Relaxed crystal structures

V5Co (Cmmm), relaxed in r2SCAN:
{"group": "Cmmm", "cell": {"a": 2.953, "b": 12.288, "c": 4.201}, "sites": [["V", "2a", 0, 0, 0], ["V", "4i", 0, 0.3331, 0], ["V", "4j", 0, 0.1631, 0.5], ["Co", "2c", 0.5, 0, 0.5]]}
